Crystal record: MgSn2Sb2 (R-3m)

This crystal was built from MgSn2As2 (R-3m; itself a constructed crystal) by replacing As by Sb.

How was it computed?
Structure relaxed by r2SCAN in our DFT code. Relaxed separately: the hybrid HSE06 (our DFT code) and PBEsol (our DFT code).

Computing times, on virtual CPUs of a shared AMD EPYC server
Method | k-points | One run
r2SCAN (our DFT code) | 10×10×10 | 78 s on 1 CPU
PBEsol (our DFT code) | 10×10×10 | 43 s on 1 CPU
r2SCAN+D3(BJ) (VASP) | 10×10×10 | not given
OFR2 (VASP) | 10×10×10 | not given
HSE06 (our DFT code) | 8×8×8 | 34 s on 8 CPUs
One run is the wall time to compute the 5-atom cell from scratch, at fixed geometry with those k-points, plus any analysis of its bands, orbitals and charges, which differs between methods.

HSE06 tends to make a metal's bands too wide and its moments too large, so a GGA is often nearer to measurement. The density of states is a broadened average over interpolated bands, and can be 20% or more from the value at the Fermi level itself.

Where are the atoms?
data_MgSn2Sb2
_symmetry_space_group_name_H-M 'R-3m'
_symmetry_Int_Tables_number 166
_cell_length_a 4.312
_cell_length_b 4.312
_cell_length_c 26.5
_cell_angle_alpha 90
_cell_angle_beta 90
_cell_angle_gamma 120
loop_
_atom_site_label
_atom_site_fract_x
_atom_site_fract_y
_atom_site_fract_z
Mg1 0 0 0
Sb1 0 0 0.3996
Sn1 0 0 0.2071

What is known of its stability?
At 0 K, PBEsol finds no imaginary vibration at the zone centre.

What does the calculation predict?
Formation energy (eV/atom): r2SCAN gives −0.113, HSE06 gives −0.106, PBEsol gives −0.128
Volume per atom (Å³): r2SCAN gives 28.45, HSE06 gives 28.30, PBEsol gives 27.67
Bulk modulus (GPa): r2SCAN gives 44, PBEsol gives 47
Density of states at E_F (states/eV per atom): r2SCAN gives 0.25, HSE06 gives 0.26, PBEsol gives 0.28
Shear modulus (GPa): r2SCAN gives 25, PBEsol gives 24
Debye temperature from elasticity (K): r2SCAN gives 224, PBEsol gives 219

It has no band gap in r2SCAN, and the states at the Fermi level are mainly Sn p and Sb p. It has none in HSE06 either.